Relaxed structures from a DFT study of a free-standing (211) film of 5 cation layers cut from antipolar orthorhombic (Pbca) Hf0.5Zr0.5O2; indexed on a 10.0 × 5.2 × 5.1 Å cell, Hf and Zr in alternate planes, bare

They can include metastable forms, forms that only their symmetry keeps from distorting, and reference structures, such as a clean host or a free molecule. Many lattices were held, and may come from another functional. Learned potentials proposed many of the starting structures, and made any amorphous part.

A film (20 Hf, 80 O and 20 Zr atoms), relaxed in r2SCAN+rVV10:
120
Lattice="7.2856 0 0 0.2476 12.3884 0 0 0 28.1" pbc="T T F"
O 5.15 8.294 6.98
O 4.247 3.343 7.207
O 2.364 9.575 7.198
O 3.253 6.15 7.276
O 7.019 0.188 7.392
O 6.981 5.892 7.433
O 3.596 12.323 7.488
O 1.37 3.212 7.89
O 6.996 10.104 7.889
Zr 4.95 5.072 7.986
Zr 1.594 11.214 7.968
Zr 6.744 7.983 8.082
Hf 3.504 8.219 8.116
Zr 3.262 1.9 8.183
Hf 1.587 5.314 8.193
Hf 5.503 11.497 8.237
Hf 7.133 1.93 8.489
O 1.561 7.387 8.728
O 5.146 1.181 8.795
O 1.512 0.872 9.083
O 6.125 3.756 9.145
O 5.24 6.935 9.121
O 4.315 10.029 9.065
O 3.286 4.816 9.413
O 1.616 10.56 9.87
O 0.709 5.447 10.11
O 6.213 11.653 10.147
O 7.007 8.425 10.192
O 3.403 2.268 10.283
O 3.404 8.06 10.394
O 7.046 1.887 10.569
Zr 1.494 7.266 10.888
O 3.558 12.217 10.897
Zr 5.033 1.038 10.996
Zr 3.399 10.17 11
Zr 6.887 4.031 11.089
Hf 1.685 1.167 11.195
Hf 5.361 7.406 11.15
Hf 3.498 4.152 11.308
Hf 7.296 10.311 11.262
O 5.205 5.367 11.372
O 1.545 3.269 11.683
O 5.368 9.534 11.736
O 5.167 2.921 11.985
O 1.727 9.167 11.975
O 2.521 5.906 12.073
O 0.829 12.085 12.074
O 7.092 7.056 12.32
O 5.184 0.201 12.842
O 2.509 1.401 13.101
O 4.374 7.645 13.058
O 3.514 10.567 13.149
O 7.143 4.394 13.243
O 7.186 10.165 13.409
O 3.489 4.04 13.515
O 7.065 1.949 13.813
Zr 1.519 3.171 13.929
Zr 5.236 9.403 13.892
Zr 3.359 6.15 14.01
Zr 7.169 12.316 14.029
Hf 5.425 3.329 14.105
Hf 1.87 9.548 14.083
Hf 3.553 0.057 14.23
Hf 7.264 6.293 14.204
O 1.674 7.528 14.28
O 5.305 5.424 14.607
O 1.866 11.677 14.703
O 1.625 5.081 14.905
O 4.382 1.824 15.015
O 6.247 8.017 15.009
O 5.515 11.299 14.985
O 3.559 9.226 15.284
O 1.646 2.381 15.806
O 6.226 3.513 16.045
O 0.898 9.768 15.996
O 7.056 0.314 16.154
O 3.599 6.554 16.163
O 7.249 6.199 16.438
O 3.684 12.31 16.379
O 3.527 4.113 16.734
Zr 5.279 5.313 16.82
Zr 7.103 8.318 16.916
Zr 1.747 11.538 16.858
Zr 3.438 2.072 16.964
Hf 1.888 5.453 17.031
Hf 3.746 8.432 17.145
Hf 5.642 11.694 17.107
Hf 7.291 2.199 17.236
O 5.437 9.643 17.192
O 1.755 7.576 17.561
O 5.402 1.39 17.727
O 1.771 1.057 17.93
O 5.365 7.201 17.87
O 0.757 4.02 17.982
O 2.787 10.159 17.972
O 7.374 11.251 18.233
O 5.444 4.614 18.711
O 3.531 2.539 19.008
O 2.628 5.673 18.976
O 7.265 8.595 19.043
O 4.699 11.799 19.001
O 3.652 8.302 19.344
O 7.255 2.061 19.408
Zr 1.654 7.533 19.663
Hf 5.526 7.573 19.93
Zr 3.532 10.393 19.902
Zr 5.274 1.207 20.049
Hf 2.026 1.502 19.993
Zr 7.2 4.14 19.955
Hf 3.845 4.402 20.101
Hf 7.432 10.6 20.127
O 7.356 6.275 20.238
O 1.98 11.768 20.175
O 5.492 9.524 20.635
O 1.828 3.544 20.693
O 1.727 9.293 20.747
O 5.518 3.323 20.862
O 4.514 6.13 20.882
O 6.633 12.218 20.931
O 3.607 1.086 21.12
